Relaxed structures: Mg4GaHg11Te16

A second Ga atom was put on Hg sites at different distances from the first, in Ga-doped MgHg3Te4. All runs used one cell of 32 atoms, in which the atoms and the lattice relaxed.

Mg4GaHg11Te16 (I-42m), relaxed in r2SCAN:
{"group": "I-42m", "cell": {"a": 13.075, "c": 13.088}, "sites": [["Ga", "2b", 0, 0, 0.5], ["Hg", "2a", 0, 0, 0], ["Hg", "4c", 0, 0.5, 0], ["Hg", "16j", 0.0039, 0.2496, 0.2502], ["Mg", "8i", 0.2469, 0.2469, 0.4985], ["Te", "8i", 0.1185, 0.1185, 0.6181], ["Te", "8i", 0.1283, 0.1283, 0.1209], ["Te", "16j", 0.1254, 0.3718, 0.8758]]}

Mg4GaHg11Te16 (I-42m), relaxed in PBEsol:
{"group": "I-42m", "cell": {"a": 12.976, "c": 12.963}, "sites": [["Ga", "2b", 0, 0, 0.5], ["Hg", "2a", 0, 0, 0], ["Hg", "4c", 0, 0.5, 0], ["Hg", "16j", 0.0039, 0.2495, 0.2507], ["Mg", "8i", 0.2472, 0.2472, 0.4985], ["Te", "8i", 0.1187, 0.1187, 0.6194], ["Te", "8i", 0.1275, 0.1275, 0.1216], ["Te", "16j", 0.1246, 0.3722, 0.8753]]}

Mg2GaHg5Te8 (P1), close pair, spin-polarized, relaxed in r2SCAN:
32
Lattice="6.5036 6.5038 6.4616 -6.629 6.6311 -6.4635 -6.6311 6.6291 6.4638" pbc="T T T"
Mg -6.597 6.664 -6.375
Te -5.005 8.258 -4.613
Te -4.878 5.042 -1.678
Te -8.218 8.382 -1.678
Mg -6.595 6.665 -0.117
Hg -3.405 9.855 -0.063
Hg -3.301 3.307 0.004
Mg -0.097 6.556 -0.025
Hg -9.952 9.96 0.004
Mg -6.704 13.163 -0.025
Te -5.034 8.225 1.583
Te 1.53 8.16 1.592
Te -1.753 11.507 1.59
Te -5.101 14.791 1.592
Te -1.699 4.987 1.674
Te -8.272 11.561 1.674
Ga -0.089 3.338 3.145
Ga -9.923 13.172 3.143
Hg -0.1 9.85 3.212
Hg -3.41 13.161 3.211
Hg -3.399 6.651 3.277
Hg -6.608 9.859 3.276
Te 1.491 4.857 4.777
Te -8.403 14.751 4.777
Te 4.876 8.109 4.92
Te -1.706 8.226 4.92
Te -5.034 11.555 4.919
Te -5.151 18.137 4.92
Hg -3.392 9.869 6.538
Te -1.684 11.576 8.033
Hg -0.1 9.863 9.666
Hg -3.397 13.161 9.664

Mg2GaHg5Te8 (P1), close pair, spin-polarized, relaxed in PBEsol:
32
Lattice="6.4491 6.4492 6.4239 -6.5678 6.5684 -6.4245 -6.5684 6.5678 6.4245" pbc="T T T"
Mg -6.532 6.605 -6.345
Te -4.949 8.188 -4.591
Te -4.834 4.979 -1.667
Te -8.158 8.303 -1.667
Mg -6.538 6.598 -0.114
Hg -3.27 3.277 0.006
Hg -3.379 9.757 -0.048
Hg -9.859 9.866 0.007
Te -4.987 8.149 1.59
Te 1.527 8.095 1.594
Te -1.736 11.4 1.579
Te -5.041 14.664 1.594
Te -1.69 4.945 1.658
Te -8.191 11.446 1.658
Ga -0.088 3.311 3.129
Ga -9.825 13.048 3.129
Hg -0.094 9.771 3.19
Hg -3.366 13.042 3.19
Hg -3.36 6.584 3.263
Hg -6.552 9.775 3.263
Te 1.501 4.809 4.75
Te -8.327 14.637 4.75
Te 4.824 8.046 4.88
Te -1.692 8.165 4.879
Te -4.971 11.444 4.879
Te -5.09 17.961 4.88
Mg -0.065 6.481 6.393
Mg -6.655 13.072 6.393
Hg -3.357 9.779 6.499
Te -1.673 11.463 7.997
Hg -0.097 9.771 9.609
Hg -3.365 13.039 9.608

Mg2GaHg5Te8 (I-42m), far pair, spin-polarized, relaxed in r2SCAN:
{"group": "I-42m", "cell": {"a": 13.073, "c": 13.103}, "sites": [["Ga", "2a", 0, 0, 0], ["Ga", "2b", 0, 0, 0.5], ["Hg", "4c", 0, 0.5, 0], ["Hg", "16j", 0.0054, 0.2503, 0.2511], ["Mg", "8i", 0.2473, 0.2473, 0.5003], ["Te", "8i", 0.1181, 0.1181, 0.6181], ["Te", "8i", 0.1266, 0.1266, 0.1206], ["Te", "16j", 0.1247, 0.3707, 0.8767]]}

Mg2GaHg5Te8 (I-42m), far pair, spin-polarized, relaxed in PBEsol:
{"group": "I-42m", "cell": {"a": 12.975, "c": 12.974}, "sites": [["Ga", "2a", 0, 0, 0], ["Ga", "2b", 0, 0, 0.5], ["Hg", "4c", 0, 0.5, 0], ["Hg", "16j", 0.0048, 0.2502, 0.2515], ["Mg", "8i", 0.2478, 0.2478, 0.5006], ["Te", "8i", 0.1184, 0.1184, 0.6195], ["Te", "8i", 0.1253, 0.1253, 0.1212], ["Te", "16j", 0.1242, 0.3712, 0.8762]]}
